Relaxed structures from a DFT study of the etch step *AlCl + *OH + HCl(g) → *AlCl-Cl + H2O(g) (HCl turning OH into H2O) on chlorinated α-Al2O3(0001), with 5.1 terminal Cl and 5.1 bridging OH per nm²

They can include metastable forms and reference structures, such as a clean host or a free molecule. Learned potentials proposed many of the starting structures, and made any amorphous part.

A slab (Al56Cl14H14O84), relaxed in r2SCAN+rVV10 with the first 49 atoms held:
168
Lattice="12.5758 0 0 -6.2879 10.891 0 0 0 27.5" pbc="T T F"
Cl 7.958 1.451 6
Cl 3.473 2.996 6
Cl -1.035 4.543 6
Cl 7.07 6.114 6
Cl 2.557 7.667 6
Cl -1.926 9.218 6
Cl 6.163 10.778 6
H 1.761 1.189 7.833
H 9.84 2.75 7.829
H 5.354 4.301 7.833
H 0.86 5.86 7.831
H -3.632 7.416 7.831
H 4.453 8.972 7.831
H -0.038 10.528 7.832
Al 7.937 1.525 8.087
Al 3.446 3.079 8.087
Al -1.046 4.635 8.087
Al 7.04 6.192 8.087
Al 2.547 7.748 8.087
Al -1.944 9.303 8.087
Al 6.141 10.86 8.087
O 1.212 1.088 8.631
O 9.296 2.645 8.631
O 4.805 4.2 8.631
O 0.312 5.756 8.629
O -4.177 7.312 8.631
O 3.905 8.868 8.629
O -0.585 10.424 8.63
O 10.987 0.624 8.8
O 3.785 1.535 8.829
O 6.496 2.179 8.801
O -0.706 3.09 8.828
O 2.005 3.735 8.8
O 7.377 4.646 8.828
O -2.487 5.291 8.801
O 2.886 6.202 8.827
O 5.598 6.847 8.8
O -1.605 7.758 8.828
O 1.106 8.403 8.801
O 6.479 9.314 8.828
O -3.385 9.959 8.801
O 1.988 10.87 8.827
Al 5.338 1.126 9.641
Al 0.847 2.682 9.64
Al 8.931 4.238 9.641
Al 4.44 5.794 9.639
Al -0.051 7.349 9.64
Al -4.543 8.906 9.64
Al 3.542 10.462 9.64
Al 2.735 0.52 9.987
Al 10.819 2.076 9.985
Al 6.328 3.632 9.986
Al 1.837 5.188 9.986
Al -2.655 6.744 9.986
Al 5.43 8.3 9.986
Al 0.938 9.856 9.986
O 4.308 0.078 10.88
O 6.747 0.546 10.912
O 9.61 0.964 10.923
O -0.184 1.634 10.879
O 2.255 2.102 10.912
O 5.119 2.52 10.923
O 7.901 3.19 10.88
O 10.339 3.658 10.913
O 0.627 4.076 10.923
O 3.41 4.746 10.878
O 5.848 5.214 10.912
O 8.712 5.632 10.923
O -1.082 6.302 10.88
O 1.357 6.769 10.912
O 4.22 7.188 10.922
O 7.003 7.858 10.879
O -3.135 8.325 10.913
O -0.271 8.743 10.924
O 2.511 9.414 10.879
O 4.95 9.881 10.912
O -4.762 10.299 10.923
Al 12.562 0.003 11.736
Al 8.071 1.559 11.737
Al 3.58 3.115 11.736
Al -0.912 4.671 11.737
Al 7.173 6.227 11.736
Al 2.681 7.783 11.736
Al -1.81 9.338 11.737
Al 5.408 1.029 12.245
Al 0.916 2.585 12.245
Al 9.001 4.141 12.245
Al 4.509 5.697 12.244
Al 0.018 7.253 12.245
Al -4.473 8.809 12.245
Al 3.611 10.365 12.244
O 8.36 0.068 13.059
O 11.224 0.488 13.069
O 1.087 0.955 13.102
O 3.869 1.624 13.057
O 6.733 2.043 13.069
O 9.172 2.51 13.103
O -0.623 3.18 13.059
O 2.241 3.6 13.069
O 4.68 4.066 13.102
O 7.462 4.736 13.058
O -2.25 5.155 13.07
O 0.189 5.622 13.103
O 2.97 6.291 13.057
O 5.834 6.711 13.069
O 8.273 7.178 13.103
O -1.521 7.847 13.059
O 1.343 8.267 13.069
O 3.782 8.734 13.102
O 6.563 9.403 13.057
O -3.148 9.823 13.069
O -0.709 10.29 13.103
Al 2.659 0.513 13.999
Al 10.744 2.068 14.002
Al 6.252 3.624 14
Al 1.761 5.18 14.001
Al -2.73 6.736 14.002
Al 5.354 8.291 14
Al 0.863 9.848 14.002
Al 8.14 1.463 14.336
Al 3.649 3.019 14.335
Al -0.843 4.575 14.336
Al 7.242 6.131 14.336
Al 2.75 7.687 14.335
Al -1.741 9.243 14.336
Al -6.232 10.799 14.335
O 6.982 0.413 15.183
O 9.692 1.05 15.155
O 2.492 1.967 15.179
O 5.201 2.606 15.153
O -2 3.524 15.183
O 0.709 4.161 15.155
O 6.084 5.08 15.181
O 8.794 5.718 15.154
O 1.594 6.635 15.18
O 4.302 7.273 15.154
O -2.899 8.192 15.183
O -0.189 8.829 15.155
O 5.187 9.746 15.18
O -4.68 10.385 15.153
O -0.31 1.499 15.358
O 7.774 3.055 15.357
O 3.283 4.61 15.357
O -1.207 6.167 15.359
O 6.876 7.722 15.356
O 2.385 9.278 15.358
O -2.107 10.834 15.356
Al 5.539 1.064 15.898
Al 1.051 2.619 15.898
Al 9.133 4.175 15.898
Al 4.643 5.73 15.898
Al 0.153 7.287 15.898
Al -4.342 8.843 15.898
Al 3.746 10.398 15.898
H 11.723 1.388 16.159
H 7.231 2.947 16.157
H 2.74 4.5 16.158
H -1.751 6.057 16.158
H 6.333 7.614 16.157
H 1.842 9.168 16.159
H -2.65 10.727 16.157
Cl 5.516 1.15 17.984
Cl 1.063 2.702 17.984
Cl 9.115 4.26 17.985
Cl 4.636 5.812 17.985
Cl 0.16 7.376 17.985
Cl -4.361 8.929 17.985
Cl 3.756 10.482 17.985

A slab (Al56Cl15H15O84), relaxed in r2SCAN+rVV10 with the first 49 atoms held:
170
Lattice="12.5758 0 0 -6.2879 10.891 0 0 0 27.5" pbc="T T F"
Cl 7.958 1.451 6
Cl 3.473 2.996 6
Cl -1.035 4.543 6
Cl 7.07 6.114 6
Cl 2.557 7.667 6
Cl -1.926 9.218 6
Cl 6.163 10.778 6
H 1.761 1.189 7.833
H 9.84 2.75 7.829
H 5.354 4.301 7.833
H 0.86 5.86 7.831
H -3.632 7.416 7.831
H 4.453 8.972 7.831
H -0.038 10.528 7.832
Al 7.937 1.525 8.087
Al 3.446 3.079 8.087
Al -1.046 4.635 8.087
Al 7.04 6.192 8.087
Al 2.547 7.748 8.087
Al -1.944 9.303 8.087
Al 6.141 10.86 8.087
O 1.212 1.088 8.631
O 9.296 2.645 8.631
O 4.805 4.2 8.631
O 0.312 5.756 8.629
O -4.177 7.312 8.631
O 3.905 8.868 8.629
O -0.585 10.424 8.63
O 10.987 0.624 8.8
O 3.785 1.535 8.829
O 6.496 2.179 8.801
O -0.706 3.09 8.828
O 2.005 3.735 8.8
O 7.377 4.646 8.828
O -2.487 5.291 8.801
O 2.886 6.202 8.827
O 5.598 6.847 8.8
O -1.605 7.758 8.828
O 1.106 8.403 8.801
O 6.479 9.314 8.828
O -3.385 9.959 8.801
O 1.988 10.87 8.827
Al 5.338 1.126 9.641
Al 0.847 2.682 9.64
Al 8.931 4.238 9.641
Al 4.44 5.794 9.639
Al -0.051 7.349 9.64
Al -4.543 8.906 9.64
Al 3.542 10.462 9.64
Al 2.734 0.52 9.985
Al 10.819 2.076 9.986
Al 6.329 3.632 9.989
Al 1.838 5.187 9.986
Al -2.655 6.743 9.985
Al 5.428 8.3 9.984
Al 0.938 9.857 9.988
O 4.31 0.081 10.878
O 6.75 0.552 10.921
O 9.608 0.964 10.927
O -0.182 1.633 10.876
O 2.258 2.101 10.913
O 5.122 2.52 10.929
O 7.899 3.19 10.885
O 10.337 3.657 10.911
O 0.63 4.076 10.919
O 3.412 4.744 10.882
O 5.847 5.213 10.913
O 8.71 5.63 10.923
O -1.081 6.301 10.877
O 1.357 6.771 10.911
O 4.219 7.188 10.92
O 7.001 7.857 10.876
O -3.136 8.323 10.906
O -0.272 8.745 10.922
O 2.509 9.417 10.881
O 4.947 9.881 10.91
O -4.764 10.299 10.919
Al 12.561 0.002 11.733
Al 3.582 3.112 11.742
Al -0.911 4.669 11.732
Al 7.172 6.227 11.734
Al 2.682 7.783 11.734
Al -1.813 9.339 11.727
Al 8.075 1.563 11.752
Al 5.414 1.032 12.249
Al 0.921 2.584 12.242
Al 8.998 4.145 12.249
Al 4.51 5.692 12.246
Al 0.019 7.252 12.244
Al -4.476 8.806 12.239
Al 3.605 10.367 12.245
O -0.617 3.18 13.044
O -3.15 9.818 13.049
O 8.357 0.074 13.077
O 11.224 0.488 13.065
O 1.089 0.953 13.099
O 3.876 1.628 13.063
O 6.73 2.048 13.104
O 9.167 2.51 13.104
O 2.246 3.597 13.068
O 4.685 4.064 13.121
O 7.452 4.732 13.061
O -2.248 5.158 13.066
O 0.194 5.62 13.094
O 2.971 6.291 13.054
O 5.83 6.711 13.067
O 8.269 7.178 13.094
O -1.523 7.841 13.055
O 1.342 8.27 13.069
O 3.779 8.736 13.099
O 6.56 9.404 13.052
O -0.703 10.292 13.102
Al 2.661 0.506 13.993
Al 10.747 2.067 13.986
Al 6.254 3.631 14.03
Al 1.765 5.18 13.995
Al -2.735 6.733 14.009
Al 5.351 8.296 13.993
Al 0.863 9.851 14.012
Al 3.65 3.018 14.346
Al -0.83 4.578 14.327
Al 7.228 6.135 14.327
Al 2.746 7.688 14.33
Al -1.745 9.231 14.315
Al -6.231 10.797 14.333
Al 8.143 1.481 14.367
O -1.987 3.509 15.147
O 0.718 4.156 15.148
O 8.773 5.723 15.128
O 4.299 7.279 15.144
O -0.199 8.832 15.149
O -4.682 10.379 15.147
O 6.984 0.425 15.223
O 9.701 1.048 15.157
O 2.492 1.963 15.182
O 5.202 2.606 15.206
O 6.077 5.088 15.197
O 1.59 6.635 15.172
O -2.902 8.193 15.175
O 5.185 9.747 15.178
O 6.869 7.726 15.349
O -2.136 10.829 15.279
O -0.304 1.494 15.352
O 7.828 3.081 15.424
O 3.281 4.611 15.358
O -1.201 6.149 15.374
O 2.38 9.275 15.363
Al 5.502 1.029 15.884
Al 1.05 2.615 15.896
Al 9.201 4.224 15.895
Al 4.628 5.743 15.901
Al 0.146 7.287 15.893
Al -4.343 8.838 15.896
Al 3.744 10.395 15.896
H 11.718 1.389 16.146
H 6.319 7.628 16.145
H -2.657 10.719 16.096
H 7.301 2.993 16.25
H 2.724 4.515 16.151
H -1.678 5.943 16.215
H 1.857 9.137 16.174
Cl -2.74 4.771 17.844
Cl 5.087 0.7 17.952
Cl 1.035 2.694 17.984
Cl 4.527 5.886 17.984
Cl 0.247 7.444 17.976
Cl -4.373 8.924 17.983
Cl 3.743 10.489 17.985
H 6.118 2.422 18.533
Cl 7.074 3.31 18.463

A slab (Al56Cl15H15O84), relaxed in r2SCAN+rVV10 with the first 49 atoms held:
170
Lattice="12.5758 0 0 -6.2879 10.891 0 0 0 27.5" pbc="T T F"
Cl 7.958 1.451 6
Cl 3.473 2.996 6
Cl -1.035 4.543 6
Cl 7.07 6.114 6
Cl 2.557 7.667 6
Cl -1.926 9.218 6
Cl 6.163 10.778 6
H 1.761 1.189 7.833
H 9.84 2.75 7.829
H 5.354 4.301 7.833
H 0.86 5.86 7.831
H -3.632 7.416 7.831
H 4.453 8.972 7.831
H -0.038 10.528 7.832
Al 7.937 1.525 8.087
Al 3.446 3.079 8.087
Al -1.046 4.635 8.087
Al 7.04 6.192 8.087
Al 2.547 7.748 8.087
Al -1.944 9.303 8.087
Al 6.141 10.86 8.087
O 1.212 1.088 8.631
O 9.296 2.645 8.631
O 4.805 4.2 8.631
O 0.312 5.756 8.629
O -4.177 7.312 8.631
O 3.905 8.868 8.629
O -0.585 10.424 8.63
O 10.987 0.624 8.8
O 3.785 1.535 8.829
O 6.496 2.179 8.801
O -0.706 3.09 8.828
O 2.005 3.735 8.8
O 7.377 4.646 8.828
O -2.487 5.291 8.801
O 2.886 6.202 8.827
O 5.598 6.847 8.8
O -1.605 7.758 8.828
O 1.106 8.403 8.801
O 6.479 9.314 8.828
O -3.385 9.959 8.801
O 1.988 10.87 8.827
Al 5.338 1.126 9.641
Al 0.847 2.682 9.64
Al 8.931 4.238 9.641
Al 4.44 5.794 9.639
Al -0.051 7.349 9.64
Al -4.543 8.906 9.64
Al 3.542 10.462 9.64
Al 2.734 0.52 9.985
Al 10.819 2.077 9.987
Al 6.329 3.631 9.988
Al 1.837 5.187 9.986
Al -2.655 6.743 9.985
Al 5.428 8.3 9.983
Al 0.938 9.857 9.988
O 4.31 0.081 10.877
O 6.752 0.551 10.921
O 9.608 0.963 10.929
O -0.184 1.633 10.878
O 2.256 2.101 10.913
O 5.123 2.52 10.928
O 7.9 3.189 10.884
O 10.338 3.657 10.914
O 0.629 4.076 10.921
O 3.412 4.743 10.881
O 5.847 5.213 10.91
O 8.711 5.63 10.922
O -1.081 6.301 10.878
O 1.357 6.77 10.911
O 4.219 7.189 10.92
O 7 7.858 10.874
O -3.136 8.324 10.904
O -0.272 8.744 10.922
O 2.509 9.417 10.883
O 4.947 9.882 10.911
O -4.765 10.299 10.918
Al 12.561 0.002 11.733
Al 3.582 3.111 11.742
Al -0.91 4.67 11.736
Al 7.172 6.227 11.728
Al 2.681 7.783 11.733
Al -1.813 9.34 11.727
Al 8.074 1.564 11.75
Al 5.413 1.033 12.249
Al 0.92 2.584 12.244
Al 4.509 5.691 12.243
Al 0.018 7.254 12.245
Al -4.476 8.807 12.237
Al 3.605 10.367 12.246
Al 9 4.144 12.25
O -3.152 9.817 13.048
O 8.359 0.072 13.087
O 11.22 0.487 13.073
O 1.09 0.952 13.099
O 3.874 1.63 13.059
O 6.735 2.047 13.101
O 9.172 2.508 13.108
O -0.617 3.181 13.053
O 2.245 3.599 13.068
O 4.683 4.065 13.116
O 7.452 4.728 13.055
O -2.246 5.156 13.07
O 0.193 5.621 13.097
O 2.972 6.292 13.052
O 5.829 6.71 13.062
O 8.27 7.179 13.087
O -1.524 7.842 13.056
O 1.343 8.271 13.07
O 3.781 8.737 13.105
O 6.559 9.403 13.052
O -0.702 10.292 13.097
Al 2.666 0.506 13.999
Al 10.749 2.07 13.996
Al 6.252 3.629 14.03
Al 1.763 5.179 13.994
Al -2.736 6.737 14.006
Al 5.356 8.288 13.997
Al 0.855 9.855 14.016
Al 3.652 3.018 14.345
Al -0.832 4.582 14.336
Al 7.229 6.134 14.315
Al 2.745 7.683 14.327
Al -1.749 9.236 14.316
Al -6.228 10.797 14.33
Al 8.141 1.48 14.364
O 8.772 5.723 15.112
O -0.202 8.834 15.147
O 6.979 0.435 15.237
O 9.696 1.049 15.178
O 2.491 1.968 15.181
O 5.205 2.611 15.192
O -1.987 3.513 15.166
O 0.719 4.159 15.153
O 6.082 5.088 15.185
O 1.588 6.632 15.167
O 4.295 7.277 15.154
O -2.904 8.196 15.18
O 5.19 9.745 15.183
O -4.685 10.381 15.151
O -0.307 1.496 15.344
O 6.865 7.724 15.327
O -2.135 10.834 15.257
O 7.838 3.08 15.423
O 3.284 4.614 15.362
O -1.2 6.155 15.384
O 2.374 9.269 15.368
Al 5.49 1.045 15.911
Al 1.05 2.615 15.895
Al 9.197 4.24 15.906
Al 4.639 5.737 15.898
Al 0.149 7.291 15.89
Al -4.351 8.838 15.895
Al 3.74 10.38 15.87
H 11.725 1.391 16.143
H 6.343 7.61 16.141
H -2.62 10.735 16.1
H 2.724 4.515 16.151
H -1.693 5.957 16.221
H 1.849 9.12 16.177
H 7.39 2.852 16.261
Cl -2.789 4.906 17.833
Cl 4.915 0.79 17.925
Cl 0.989 2.679 17.984
Cl 4.652 5.83 17.988
Cl 0.345 7.504 17.964
Cl -4.504 8.85 17.979
Cl 3.749 10.423 17.989
H 8.666 1.19 18.247
Cl 7.875 2.212 18.447

A slab (Al56Cl15H15O84), relaxed in r2SCAN+rVV10 with the first 49 atoms held:
170
Lattice="12.5758 0 0 -6.2879 10.891 0 0 0 27.5" pbc="T T F"
Cl 7.958 1.451 6
Cl 3.473 2.996 6
Cl -1.035 4.543 6
Cl 7.07 6.114 6
Cl 2.557 7.667 6
Cl -1.926 9.218 6
Cl 6.163 10.778 6
H 1.761 1.189 7.833
H 9.84 2.75 7.829
H 5.354 4.301 7.833
H 0.86 5.86 7.831
H -3.632 7.416 7.831
H 4.453 8.972 7.831
H -0.038 10.528 7.832
Al 7.937 1.525 8.087
Al 3.446 3.079 8.087
Al -1.046 4.635 8.087
Al 7.04 6.192 8.087
Al 2.547 7.748 8.087
Al -1.944 9.303 8.087
Al 6.141 10.86 8.087
O 1.212 1.088 8.631
O 9.296 2.645 8.631
O 4.805 4.2 8.631
O 0.312 5.756 8.629
O -4.177 7.312 8.631
O 3.905 8.868 8.629
O -0.585 10.424 8.63
O 10.987 0.624 8.8
O 3.785 1.535 8.829
O 6.496 2.179 8.801
O -0.706 3.09 8.828
O 2.005 3.735 8.8
O 7.377 4.646 8.828
O -2.487 5.291 8.801
O 2.886 6.202 8.827
O 5.598 6.847 8.8
O -1.605 7.758 8.828
O 1.106 8.403 8.801
O 6.479 9.314 8.828
O -3.385 9.959 8.801
O 1.988 10.87 8.827
Al 5.338 1.126 9.641
Al 0.847 2.682 9.64
Al 8.931 4.238 9.641
Al 4.44 5.794 9.639
Al -0.051 7.349 9.64
Al -4.543 8.906 9.64
Al 3.542 10.462 9.64
Al 2.735 0.52 9.987
Al 10.819 2.076 9.985
Al 6.328 3.632 9.986
Al 1.836 5.188 9.986
Al -2.655 6.744 9.986
Al 5.43 8.3 9.986
Al 0.938 9.855 9.986
O 4.308 0.078 10.88
O 6.746 0.546 10.912
O 9.61 0.964 10.923
O -0.184 1.634 10.879
O 2.255 2.102 10.912
O 5.118 2.52 10.923
O 7.901 3.19 10.879
O 10.339 3.658 10.912
O 0.627 4.076 10.923
O 3.41 4.746 10.879
O 5.848 5.214 10.912
O 8.711 5.632 10.923
O -1.082 6.302 10.879
O 1.357 6.769 10.912
O 4.22 7.188 10.922
O 7.002 7.858 10.879
O -3.135 8.326 10.913
O -0.271 8.743 10.923
O 2.511 9.414 10.879
O 4.95 9.881 10.912
O -4.763 10.299 10.923
Al 12.562 0.003 11.737
Al 8.071 1.559 11.736
Al 3.58 3.115 11.735
Al -0.912 4.671 11.736
Al 7.173 6.227 11.737
Al 2.682 7.783 11.736
Al -1.81 9.338 11.737
Al 5.408 1.029 12.244
Al 0.916 2.586 12.244
Al 9.001 4.142 12.245
Al 4.51 5.697 12.244
Al 0.018 7.253 12.245
Al -4.473 8.809 12.245
Al 3.611 10.365 12.245
O 8.36 0.067 13.058
O 11.224 0.488 13.07
O 1.087 0.955 13.103
O 3.869 1.623 13.057
O 6.732 2.043 13.069
O 9.172 2.51 13.102
O -0.623 3.18 13.058
O 2.241 3.599 13.068
O 4.681 4.066 13.102
O 7.461 4.736 13.058
O -2.25 5.156 13.069
O 0.189 5.622 13.102
O 2.971 6.292 13.059
O 5.834 6.711 13.07
O 8.273 7.178 13.103
O -1.521 7.848 13.058
O 1.344 8.267 13.069
O 3.783 8.733 13.104
O 6.563 9.403 13.058
O -3.148 9.823 13.07
O -0.709 10.29 13.104
Al 2.659 0.513 14
Al 10.743 2.069 14.001
Al 6.254 3.624 14.001
Al 1.761 5.18 14.001
Al -2.73 6.736 14.001
Al 5.355 8.292 14.002
Al 0.863 9.847 14.001
Al 8.14 1.463 14.335
Al 3.648 3.019 14.333
Al -0.843 4.575 14.336
Al 7.243 6.131 14.336
Al 2.751 7.686 14.337
Al -1.74 9.243 14.336
Al -6.232 10.799 14.337
O 6.983 0.412 15.183
O 9.692 1.05 15.154
O 2.492 1.967 15.179
O 5.199 2.608 15.154
O -2 3.524 15.182
O 0.709 4.161 15.152
O 6.085 5.08 15.182
O 8.795 5.718 15.154
O 1.593 6.635 15.181
O 4.303 7.273 15.159
O -2.898 8.191 15.181
O -0.189 8.829 15.154
O 5.186 9.747 15.182
O -4.679 10.385 15.153
O -0.309 1.499 15.361
O 7.773 3.055 15.35
O 3.28 4.609 15.353
O -1.208 6.167 15.357
O 6.877 7.723 15.357
O 2.385 9.278 15.357
O -2.105 10.834 15.362
Al 5.541 1.066 15.895
Al 1.052 2.62 15.898
Al 9.132 4.174 15.899
Al 4.64 5.727 15.895
Al 0.152 7.287 15.899
Al -4.339 8.843 15.899
Al 3.745 10.399 15.899
H 11.724 1.388 16.161
H 7.238 2.943 16.156
H 2.741 4.499 16.156
H -1.752 6.06 16.156
H 6.334 7.615 16.157
H 1.844 9.168 16.159
H -2.653 10.726 16.159
Cl 5.546 1.172 17.986
Cl 1.064 2.715 17.984
Cl 9.089 4.242 17.983
Cl 4.621 5.775 17.986
Cl 0.146 7.373 17.985
Cl -4.345 8.931 17.985
Cl 3.737 10.484 17.985
H 5.791 3.526 19.636
Cl 6.407 3.753 20.736

A slab (Al56Cl15H13O83), relaxed in r2SCAN+rVV10 with the first 49 atoms held:
167
Lattice="12.5758 0 0 -6.2879 10.891 0 0 0 27.5" pbc="T T F"
Cl 7.958 1.451 6
Cl 3.473 2.996 6
Cl -1.035 4.543 6
Cl 7.07 6.114 6
Cl 2.557 7.667 6
Cl -1.926 9.218 6
Cl 6.163 10.778 6
H 1.761 1.189 7.833
H 9.84 2.75 7.829
H 5.354 4.301 7.833
H 0.86 5.86 7.831
H -3.632 7.416 7.831
H 4.453 8.972 7.831
H -0.038 10.528 7.832
Al 7.937 1.525 8.087
Al 3.446 3.079 8.087
Al -1.046 4.635 8.087
Al 7.04 6.192 8.087
Al 2.547 7.748 8.087
Al -1.944 9.303 8.087
Al 6.141 10.86 8.087
O 1.212 1.088 8.631
O 9.296 2.645 8.631
O 4.805 4.2 8.631
O 0.312 5.756 8.629
O -4.177 7.312 8.631
O 3.905 8.868 8.629
O -0.585 10.424 8.63
O 10.987 0.624 8.8
O 3.785 1.535 8.829
O 6.496 2.179 8.801
O -0.706 3.09 8.828
O 2.005 3.735 8.8
O 7.377 4.646 8.828
O -2.487 5.291 8.801
O 2.886 6.202 8.827
O 5.598 6.847 8.8
O -1.605 7.758 8.828
O 1.106 8.403 8.801
O 6.479 9.314 8.828
O -3.385 9.959 8.801
O 1.988 10.87 8.827
Al 5.338 1.126 9.641
Al 0.847 2.682 9.64
Al 8.931 4.238 9.641
Al 4.44 5.794 9.639
Al -0.051 7.349 9.64
Al -4.543 8.906 9.64
Al 3.542 10.462 9.64
Al 2.734 0.519 9.985
Al 10.821 2.077 9.989
Al 6.33 3.631 9.986
Al 1.833 5.189 9.982
Al -2.654 6.743 9.988
Al 5.431 8.3 9.984
Al 0.938 9.856 9.987
O 4.31 0.078 10.875
O 6.749 0.553 10.921
O 9.611 0.968 10.93
O -0.183 1.633 10.88
O 2.251 2.101 10.906
O 5.123 2.52 10.928
O 7.903 3.187 10.888
O 10.339 3.654 10.925
O 0.625 4.075 10.921
O 3.406 4.747 10.868
O 5.849 5.213 10.909
O 8.713 5.627 10.928
O -1.083 6.301 10.88
O 1.355 6.771 10.908
O 4.22 7.19 10.918
O 7.005 7.855 10.876
O -3.134 8.322 10.911
O -0.271 8.744 10.921
O 2.513 9.416 10.878
O 4.951 9.881 10.91
O -4.761 10.298 10.919
Al 12.568 0 11.736
Al 8.075 1.56 11.742
Al 3.57 3.116 11.723
Al -0.909 4.672 11.742
Al 7.174 6.228 11.734
Al 2.678 7.785 11.734
Al -1.81 9.338 11.734
Al 5.403 1.029 12.248
Al 0.91 2.578 12.246
Al 4.503 5.712 12.226
Al 0.016 7.254 12.245
Al -4.468 8.799 12.246
Al 3.622 10.363 12.247
Al 9.009 4.14 12.266
O 3.859 1.626 13.042
O 2.972 6.296 13.043
O 8.359 0.061 13.055
O 11.231 0.488 13.068
O 1.093 0.948 13.1
O 6.745 2.057 13.104
O -0.621 3.178 13.068
O 2.232 3.598 13.061
O 4.646 4.075 13.068
O 7.459 4.715 13.064
O -2.242 5.156 13.086
O 0.196 5.62 13.094
O 5.839 6.705 13.054
O 8.281 7.165 13.106
O -1.522 7.844 13.059
O 1.347 8.269 13.064
O 3.789 8.732 13.102
O 6.569 9.396 13.051
O -3.148 9.817 13.061
O -0.708 10.289 13.087
O 9.164 2.516 13.155
Al 6.176 3.647 13.936
Al 2.667 0.503 14.007
Al 10.757 2.073 14.032
Al 1.768 5.184 13.988
Al -2.719 6.738 14.028
Al 5.369 8.278 13.997
Al 0.852 9.836 13.997
Al 8.167 1.41 14.345
Al 3.619 3.013 14.324
Al -0.821 4.585 14.342
Al 7.258 6.11 14.336
Al 2.766 7.687 14.333
Al -1.745 9.248 14.332
Al -6.225 10.79 14.33
O 9.718 1.011 15.142
O 5.185 2.616 15.109
O 6.079 5.057 15.138
O 4.314 7.257 15.145
O -0.194 8.83 15.134
O 6.974 0.396 15.175
O 2.481 1.963 15.18
O -1.965 3.532 15.214
O 0.729 4.162 15.154
O 8.797 5.709 15.163
O 1.608 6.63 15.159
O -2.896 8.199 15.191
O 5.204 9.727 15.175
O -4.678 10.376 15.153
O 3.286 4.61 15.345
O 6.881 7.703 15.344
O -2.103 10.853 15.302
O -0.305 1.487 15.359
O -1.167 6.177 15.38
O 2.398 9.262 15.38
Al 5.551 1.103 15.898
Al 1.046 2.617 15.904
Al 4.655 5.713 15.888
Al 0.185 7.307 15.888
Al -4.346 8.837 15.905
Al 3.769 10.37 15.907
Al 9.367 4.361 16.108
H 2.722 4.517 16.133
H 6.343 7.6 16.149
H -2.599 10.75 16.134
H 11.75 1.352 16.171
H 1.87 9.121 16.19
Cl 7.789 2.917 16.334
H -1.607 6.002 16.258
Cl -2.459 5.114 17.939
Cl 0.432 7.567 17.949
Cl 5.215 0.981 17.962
Cl 1.017 2.687 17.99
Cl 4.699 5.798 17.973
Cl -4.458 8.882 17.989
Cl 3.847 10.507 17.989
